Relaxed surfaces of Fe6SiB2 (Immm)

Miller indices refer to the conventional cell with roughly a = 6.8 Å, b = 6.8 Å, c = 7.6 Å. A slab's termination, or an adsorbate's site, needn't be the most stable one. Unless it was free, the lattice is the bulk crystal's, which may come from another functional.

A (111) slab (24 B, 72 Fe and 12 Si atoms, net moment 169.3 μB), relaxed in r2SCAN:
108
Lattice="9.5851 0 0 4.601 9.1794 0 0 0 25.522" pbc="T T F"
Si 4.572 3.074 7.181
B 6.468 8.354 7.203
B 12.115 7.145 7.263
Fe 7.031 3.619 7.428
Fe 3.484 0.629 7.522
Fe 1.034 1.089 7.581
Fe 5.878 1.106 7.625
Si 9.635 3.375 7.562
Fe 11.028 5.44 7.643
Fe 4.4 7.993 7.624
Fe 3.898 5.427 7.72
B 7.971 7.672 7.675
Fe 6.294 6.365 7.763
Fe 10.101 7.872 7.759
B 12.03 8.763 7.859
Fe 8.577 5.595 7.956
Fe 2.44 3.156 8.119
Fe 8.263 1.475 8.188
B 2.554 1.356 9.217
B 6.635 2.368 9.193
Fe 6.352 8.589 9.307
Fe 5.826 4.41 9.434
Fe 12.055 7.003 9.351
Fe 4.5 2.166 9.545
Fe 8.2 3.744 9.591
Fe 10.542 4.369 9.748
Si 9.754 6.614 9.686
Si 4.866 6.66 9.687
Fe 8.741 8.84 9.655
Fe 6.526 0.329 9.812
Fe 10.182 1.996 9.813
Fe 13.508 8.95 9.816
Fe 3.344 4.801 10.122
Fe 7.354 6.407 10.051
B 2.547 2.852 10.206
B 8.066 1.733 10.326
B 11.359 5.761 11.213
Fe 2.553 1.047 11.306
Fe 6.424 2.755 11.251
B 7.311 4.64 11.263
Fe 12.978 7.142 11.629
Fe 10.576 7.749 11.641
Si 5.005 0.828 11.684
Fe 5.375 5.355 11.727
Fe 9.252 5.459 11.685
Fe 5.771 7.785 11.654
Si 9.797 0.801 11.806
Fe 4.059 3.106 11.809
Fe 8.813 3.038 11.871
Fe 11.267 3.705 11.959
Fe 7.461 0.594 12.141
B 7.293 6.189 12.187
Fe 8.138 8.124 12.171
B 3.275 5.083 12.317
B 6.501 9.122 13.205
B 12.069 8.016 13.335
Fe 7.3 4.431 13.381
Fe 11.224 6.081 13.351
Fe 3.494 1.32 13.563
Fe 1.117 1.919 13.713
Fe 5.948 1.987 13.651
Si 4.964 4.224 13.716
Si 9.756 4.197 13.838
Fe 10.11 8.745 13.837
Fe 13.987 8.849 13.795
Fe 4.006 6.42 13.868
Fe 8.786 6.455 13.881
Fe 6.383 7.063 13.893
Fe 2.622 3.979 14.216
B 7.45 0.385 14.259
Fe 8.337 2.27 14.271
B 8.003 8.444 14.309
B 6.695 3.292 15.196
B 2.628 2.174 15.316
Fe 1.832 0.225 15.4
Fe 12.007 7.798 15.471
Fe 4.579 3.029 15.709
Fe 8.235 4.697 15.71
Fe 5.853 5.254 15.706
Fe 4.219 0.656 15.774
Si 4.911 7.545 15.835
Si 9.607 7.59 15.836
Fe 6.561 1.281 15.931
Fe 10.621 5.365 15.867
Fe 10.26 2.859 15.977
Fe 8.934 0.615 16.089
Fe 3.424 5.615 16.215
Fe 7.307 7.202 16.171
B 8.126 2.658 16.329
B 2.622 3.67 16.305
Fe 6.498 3.55 17.334
Fe 2.736 1.87 17.403
Fe 10.784 8.61 17.566
B 7.332 5.442 17.663
Fe 9.261 6.333 17.763
B 11.391 6.532 17.847
Fe 13.067 7.839 17.759
Fe 5.879 8.778 17.802
Fe 4.141 3.936 17.941
Fe 8.883 3.919 17.897
Fe 5.376 6.212 17.898
Fe 8.334 8.765 17.879
Si 5.126 1.651 17.96
Fe 11.277 4.396 18
Fe 7.73 1.406 18.094
Si 10.189 1.951 18.341
B 3.309 5.851 18.319
B 7.247 7.06 18.259

A (101) slab (12 B, 36 Fe and 6 Si atoms, net moment 82.5 μB), relaxed in r2SCAN with the first 21 atoms held:
54
Lattice="6.1888 0 0 2.3291 5.7338 0 0 0 28.7544" pbc="T T F"
Fe 7.658 5.155 11.509
B 5.912 3.98 11.554
Si 1.086 0.731 12.135
B 4.777 3.215 12.715
Fe 3.031 2.04 12.761
Fe 6.847 2.985 13.202
Fe 5.343 5.221 13.202
Fe 5.204 1.103 13.415
Fe 2.981 4.406 13.415
Fe 1.28 0.862 14.551
B 3.419 1.11 14.667
B 2.315 2.75 14.667
Si 7.126 4.797 14.667
Fe 4.454 2.998 14.784
Fe 6.719 2.757 15.92
Fe 5.083 5.188 15.92
Fe 5.075 0.875 16.133
Fe 2.721 4.373 16.133
B 0.958 0.645 16.619
Fe 2.703 1.82 16.574
Si 4.649 3.129 17.2
Si 6.068 4.084 7.088
B 1.135 0.764 7.705
Fe 7.903 5.32 7.788
Fe 3.189 0.514 8.193
Fe 5.63 1.988 8.217
Fe 1.677 2.761 8.193
Fe 3.96 4.468 8.217
Si 3.668 2.469 9.479
Fe 6.22 4.187 9.505
B 4.907 0.391 9.608
B 2.209 4.399 9.608
Fe 0.841 0.566 9.738
Fe 3.153 0.385 10.854
Fe 1.544 2.776 10.854
Fe 5.349 1.984 11.067
Fe 3.852 4.209 11.067
B 8.341 5.615 17.797
Fe 6.608 4.448 17.862
Fe 6.56 1.889 18.254
Fe 4.218 5.367 18.254
Fe 4.214 1.097 18.499
Fe 2.602 3.491 18.499
Fe 4.911 3.306 19.606
B 7.034 3.489 19.72
B 5.88 5.203 19.72
Si 2.051 1.38 19.778
Fe 8.076 5.436 19.929
Fe 4.019 1.158 21.032
Fe 6.292 1.889 21.044
Fe 2.586 3.288 21.032
Fe 4.118 5.119 21.044
Fe 6.415 4.318 21.57
B 4.607 3.102 21.65

A (100) slab (16 B, 48 Fe and 8 Si atoms, net moment 115.5 μB), relaxed in r2SCAN:
72
Lattice="6.9118 0 0 0 7.8313 0 0 0 26.8992" pbc="T T F"
Fe 1.291 0 7.126
Fe 5.62 0 7.126
Fe 0 2.47 7.183
Fe 0 5.361 7.183
Si 3.456 3.916 8.163
Si 3.456 0 8.326
B 0.99 3.916 8.345
B 5.921 3.916 8.345
B 0 0.923 8.51
Fe 2.068 1.989 8.543
Fe 4.843 1.989 8.543
Fe 2.068 5.842 8.543
Fe 4.843 5.842 8.543
B 0 6.909 8.51
Fe 0 2.593 9.752
Fe 0 5.239 9.752
Fe 1.324 0 9.912
Fe 5.588 0 9.912
Fe 2.125 3.916 10.291
Fe 4.787 3.916 10.291
Fe 3.456 1.325 10.482
Fe 3.456 6.506 10.482
Fe 1.467 1.94 11.742
Fe 5.445 1.94 11.742
B 3.456 3.017 11.745
B 3.456 4.814 11.745
Fe 1.467 5.892 11.742
Fe 5.445 5.892 11.742
B 2.458 0 11.835
B 4.453 0 11.835
Si 0 3.916 11.774
Si 0 0 11.89
Fe 3.456 1.422 13.137
Fe 2.091 3.916 13.129
Fe 4.821 3.916 13.129
Fe 3.456 6.409 13.137
Fe 1.365 0 13.771
Fe 5.547 0 13.771
Fe 0 2.494 13.762
Fe 0 5.338 13.762
Si 3.456 3.916 15.01
Si 3.456 0 15.126
B 0.997 3.916 15.065
B 5.914 3.916 15.065
B 0 0.899 15.154
Fe 1.989 1.976 15.158
Fe 4.922 1.976 15.158
Fe 1.989 5.855 15.158
Fe 4.922 5.855 15.158
B 0 6.933 15.154
Fe 0 2.59 16.417
Fe 0 5.241 16.417
Fe 1.331 0 16.608
Fe 5.581 0 16.608
Fe 2.132 3.916 16.987
Fe 4.779 3.916 16.987
Fe 3.456 1.323 17.147
Fe 3.456 6.508 17.147
Fe 1.388 1.926 18.356
Fe 5.524 1.926 18.356
B 3.456 2.993 18.389
B 3.456 4.838 18.389
Fe 1.388 5.905 18.356
Fe 5.524 5.905 18.356
B 2.466 0 18.554
B 4.446 0 18.554
Si 0 3.916 18.573
Si 0 0 18.736
Fe 3.456 1.445 19.716
Fe 3.456 6.386 19.716
Fe 2.165 3.916 19.774
Fe 4.747 3.916 19.774

A (112) slab (16 B, 48 Fe and 8 Si atoms, net moment 112.2 μB), relaxed in r2SCAN:
72
Lattice="6.1888 0 0 0.2967 9.5805 0 0 0 26.1698" pbc="T T F"
Fe 5.58 0.617 7.22
Si 1.868 9.302 7.486
B 6.341 8.166 7.607
Fe 4.152 8.359 7.592
Fe 3.627 5.82 7.728
B 5.018 2.536 7.779
Fe 3.383 1.144 7.851
Fe 0.928 2.205 8.385
Si 1.406 4.983 8.4
Fe 3.253 3.489 8.47
Fe 5.704 6.532 8.748
Fe 1.851 7.364 8.788
Fe 5.488 4.053 9.162
B 3.898 7.389 9.376
Fe 5.659 8.904 9.422
Fe 4.807 1.712 9.697
B 2.665 1.938 9.712
Fe 3.199 9.383 9.966
Fe 3.331 5.47 10.093
B 3.755 3.37 10.512
Fe 1.476 3.563 10.478
Fe 0.893 1.159 10.723
Fe 1.013 5.994 10.712
B 2.742 7.423 10.74
Fe 4.808 7.354 11.31
Si 5.189 4.974 11.4
Fe 0.967 8.336 11.407
Si 4.939 0.246 11.61
Fe 3.034 1.757 11.768
Fe 5.382 2.687 11.892
B 1.25 2.645 12.388
Fe 3.02 4.131 12.354
Fe 3.119 8.906 12.462
Fe 2.44 6.538 12.632
B 0.305 6.737 12.653
Fe 0.678 4.608 13.011
Fe 0.695 0.719 13.159
B 1.364 8.171 13.517
Fe 5.418 8.37 13.538
Fe 4.739 6.002 13.708
Fe 4.542 1.197 13.816
B 0.122 2.682 13.782
Fe 2.179 2.641 14.278
Fe 4.527 3.57 14.401
Si 2.623 5.081 14.559
Si 2.373 0.353 14.77
Fe 0.702 6.572 14.763
Fe 3.051 7.554 14.86
Fe 0.479 4.168 15.447
B 5.116 7.484 15.43
Fe 0.657 8.913 15.458
Fe 6.086 1.764 15.692
B 3.806 1.957 15.658
Fe 4.527 9.438 16.077
Fe 4.659 5.525 16.203
B 4.897 3.389 16.457
Fe 2.755 3.615 16.473
Fe 2.199 6.004 16.748
B 3.96 7.518 16.794
Fe 2.074 1.274 17.008
Fe 6.007 7.544 17.382
Fe 2.154 8.376 17.422
Fe 4.309 1.838 17.699
Si 6.155 0.345 17.77
Fe 0.445 3.122 17.785
Fe 4.178 4.183 18.319
B 2.544 2.791 18.391
Fe 4.231 9.088 18.442
Fe 3.706 6.548 18.577
B 1.518 6.741 18.563
Si 5.99 5.606 18.684
Fe 1.982 4.71 18.95

A (211) slab (16 B, 48 Fe and 8 Si atoms, net moment 116.4 μB), relaxed in r2SCAN with the first 28 atoms held:
72
Lattice="6.1888 0 0 1.0952 10.3876 0 0 0 25.1809" pbc="T T F"
Si 2.181 7.321 10.489
Fe 1.747 4.9 10.603
Fe 4.109 5.715 10.814
B 1.081 2.843 10.888
Fe 3.22 3.003 11.112
Fe 3.842 0.491 11.254
B 5.912 0.053 11.566
Fe 4.126 8.159 11.674
Fe 6.299 7.022 11.788
Si 5.892 4.63 11.887
Fe 5.485 2.239 11.985
Fe 1.469 1.102 12.099
B 5.872 9.207 12.207
Fe 1.754 8.769 12.519
Fe 2.375 6.258 12.662
B 4.514 6.417 12.885
Fe 1.487 3.546 12.959
Fe 3.849 4.361 13.17
Si 3.415 1.94 13.284
Fe 4.076 9.906 13.398
Fe 5.343 0.333 13.609
B 3.41 7.849 13.684
Fe 5.549 8.009 13.907
Fe 6.171 5.497 14.049
B 2.053 5.059 14.362
Fe 5.36 2.777 14.469
Fe 1.344 1.64 14.584
Si 2.032 9.636 14.682
Fe 4.838 6.676 7.188
Fe 4.086 3.85 7.44
B 0.829 6.787 7.492
Si 4.311 9.162 7.458
Si 6.021 2.324 7.651
Fe 6.473 4.755 7.666
B 6.109 8.191 7.973
Fe 1.749 0.631 8.133
Fe 6.442 10.356 8.051
Fe 2.057 8.387 8.197
Fe 2.57 5.838 8.411
B 4.641 5.41 8.804
Fe 1.785 3.109 8.856
Fe 3.974 1.911 9.034
Fe 4.286 7.639 9.292
B 3.502 4.191 9.43
Fe 6.38 6.429 9.439
Fe 5.567 3.72 9.766
Fe 6.268 1.236 9.872
B 2.193 1.424 10.133
Fe 6.436 8.945 10.091
Fe 2.694 9.742 10.321
Fe 1.608 7.254 14.757
Fe 3.81 6.119 14.907
B 0.903 3.855 15.019
Fe 3.011 3.403 15.388
Fe 3.585 0.858 15.46
B 5.783 1.036 15.661
Fe 3.856 8.564 15.715
Fe 6.144 9.38 15.876
Si 5.774 6.895 16.21
Fe 5.157 4.522 16.259
Fe 1.467 5.404 16.343
B 4.757 2.369 16.45
Fe 0.73 2.662 16.736
Fe 1.253 0.084 16.855
Fe 1.571 8.069 17.076
Fe 3.594 6.636 17.327
B 4.341 10.155 17.366
Fe 2.949 1.932 17.486
Fe 5.169 0.601 17.643
Si 2.982 4.299 17.705
B 3.375 8.791 17.755
Fe 5.397 8.478 18.021

A (101) slab (24 B, 72 Fe and 12 Si atoms, net moment 166.1 μB), relaxed in r2SCAN:
108
Lattice="6.1888 0 0 1.5306 11.4675 0 0 0 29.3348" pbc="T T F"
Si 3.744 1.654 7.077
B 4.946 4.967 7.693
Fe 3.145 6.225 7.738
B 2.701 10.705 7.663
Fe 5.598 0.424 7.779
Fe 7.193 9.462 8.134
Fe 4.765 10.945 8.103
Fe 1.663 1.24 8.236
Fe 5.517 2.975 8.183
Fe 3.241 3.783 8.151
Fe 0.785 5.128 8.273
Fe 5.459 6.948 8.354
Fe 3.284 8.817 8.427
Fe 1.502 7.315 9.401
Fe 3.909 1.618 9.496
Si 1.341 3.217 9.483
Si 5.319 9.049 9.472
B 6.088 1.353 9.602
B 2.524 5.331 9.579
B 3.651 6.982 9.631
B 6.411 11.052 9.557
Fe 4.632 5.1 9.737
Fe 2.343 10.882 9.704
Fe 4.622 11.087 10.741
Fe 0.741 5.359 10.776
Fe 5.445 2.926 10.916
Fe 3.113 8.646 10.899
Fe 5.351 7.258 11.028
Fe 1.523 1.51 11.065
Fe 3.009 3.741 11.08
Fe 6.921 9.486 11.075
Fe 5.285 0.529 11.468
Fe 2.933 6.254 11.473
B 1.242 7.475 11.526
B 3.582 1.741 11.567
Si 4.921 4.996 12.138
Si 2.619 10.731 12.123
B 2.441 2.507 12.716
B 6.301 8.244 12.697
Fe 0.728 3.734 12.776
Fe 4.591 9.462 12.772
Fe 3.004 0.49 13.174
Fe 4.514 2.739 13.201
Fe 6.857 6.234 13.182
Fe 2.187 8.464 13.192
Fe 0.6 1.349 13.35
Fe 4.466 7.084 13.351
Fe 2.908 4.605 13.48
Fe 6.779 10.342 13.463
Fe 2.839 10.655 14.544
B 6.152 2.993 14.647
Fe 5.16 4.922 14.555
B 3.83 8.726 14.637
Si 4.797 0.937 14.667
B 1.106 4.615 14.698
Si 2.468 6.671 14.667
B 4.973 10.349 14.688
Fe 2.096 2.686 14.791
Fe 5.964 8.419 14.78
Fe 4.346 2.999 15.872
Fe 2.027 8.736 15.855
Fe 2.805 0.525 15.985
Fe 6.658 6.257 15.984
Fe 2.748 4.877 16.143
Fe 6.611 10.602 16.134
Fe 0.401 1.384 16.16
Fe 4.268 7.107 16.153
Fe 6.533 3.879 16.563
B 4.824 5.097 16.638
Fe 4.208 9.607 16.559
B 2.495 10.835 16.618
Si 2.317 2.61 17.212
Si 6.203 8.345 17.197
B 6.012 0.132 17.768
B 3.694 5.866 17.809
Fe 4.309 1.345 17.867
Fe 2.002 7.087 17.861
Fe 1.882 0.364 18.27
Fe 4.203 3.855 18.26
Fe 5.773 6.083 18.307
Fe 1.926 9.6 18.255
Fe 1.823 4.695 18.436
Fe 5.68 10.416 18.419
Fe 0.314 2.255 18.594
Fe 4.195 7.982 18.559
Fe 2.593 2.459 19.631
Fe 6.493 8.242 19.597
B 3.506 0.521 19.733
B 1.285 6.359 19.704
Fe 5.685 0.256 19.839
B 4.713 2.29 19.778
B 2.412 8.01 19.755
Si 5.805 4.293 19.863
Fe 3.434 6.026 19.934
Si 3.595 10.125 19.851
Fe 1.651 4.524 20.908
Fe 5.665 6.393 20.981
Fe 1.742 0.634 21.099
Fe 4.151 8.214 21.062
Fe 6.359 2.396 21.232
Fe 3.931 3.879 21.201
Fe 1.694 9.558 21.184
Fe 5.608 10.366 21.152
Fe 3.996 1.449 21.556
Fe 1.791 7.117 21.597
B 6.179 8.374 21.642
B 2.235 2.637 21.672
Si 5.85 0.219 22.258
